NaLi2Rh3Te6 (R-3)

This crystal was modelled from LiRhS2 (P-3m1; itself a constructed crystal) by replacing 33.3% of the Li by Na in an ordered pattern, then replacing S by Te.

HSE06: hybrid DFT (our DFT code), gave the structure
r2SCAN: meta-GGA DFT (our DFT code), relaxed for itself
MACE-MPA-0+D3(BJ): machine-learned potential, relaxed for itself

Computing times, on virtual CPUs of a shared AMD EPYC server
Method | k-points | One run
HSE06 (our DFT code) | 5×5×5 | 53 s on 8 CPUs
HSE06 (VASP) | 3×3×3 | not given
r2SCAN (our DFT code) | 5×5×5 | 72 s on 1 CPU
TPSS (VASP) | 5×5×5 | not given
TASK (GPAW) | 5×5×5 | not given
SCAN0 (VASP) | 3×3×3 | not given
MACE-MPA-0+D3(BJ) | n/a | under 1 s on 1 CPU
One run is the wall time to compute the 12-atom cell from scratch, at fixed geometry with those k-points, plus any analysis of its bands, orbitals and charges, which differs between methods. Semilocal runs correct the energies, forces and stresses of HSE06 (VASP) for a coarse k-mesh, and a single run's time leaves them out.

Spin-orbit coupling is left out of the properties listed below, though the crystal holds Te.

Band gap (eV): HSE06 gives 0.52, r2SCAN gives 0.24
Formation energy (eV/atom): HSE06 gives −0.791, r2SCAN gives −0.684, MACE-MPA-0+D3(BJ) gives −0.592
Volume per atom (Å³): HSE06 gives 23.15, r2SCAN gives 23.39, MACE-MPA-0+D3(BJ) gives 21.86
Bulk modulus (GPa): MACE-MPA-0+D3(BJ) gives 64
Harmonic-mean electron mass (m_e): HSE06 gives 0.440

In HSE06 the gap is indirect. SCAN0 typically makes a semiconductor's gap 0.7 eV too wide. The hybrid SCAN0 in the program VASP disagrees on the band gap, giving 1.34 eV.

At 0 K, PBEsol in our DFT code finds no imaginary vibration at the zone centre.

The crystal is trigonal (R-3). Its primitive cell in POSCAR format:
NaLi2Rh3Te6
1.0
0 6.0516 -3.4939
0 0 -6.9878
-6.5691 -2.0172 3.4939
Na Li Te Rh
1 2 6 3
Direct
0 0 0
0.3355 0.3355 0.0064
0.6645 0.6645 0.9936
0.442 0.7617 0.3004
0.7617 0.0967 0.3004
0.0967 0.442 0.3004
0.2383 0.9033 0.6996
0.558 0.2383 0.6996
0.9033 0.558 0.6996
0.1644 0.1644 0.4931
0.5 0.5 0.5
0.8356 0.8356 0.5069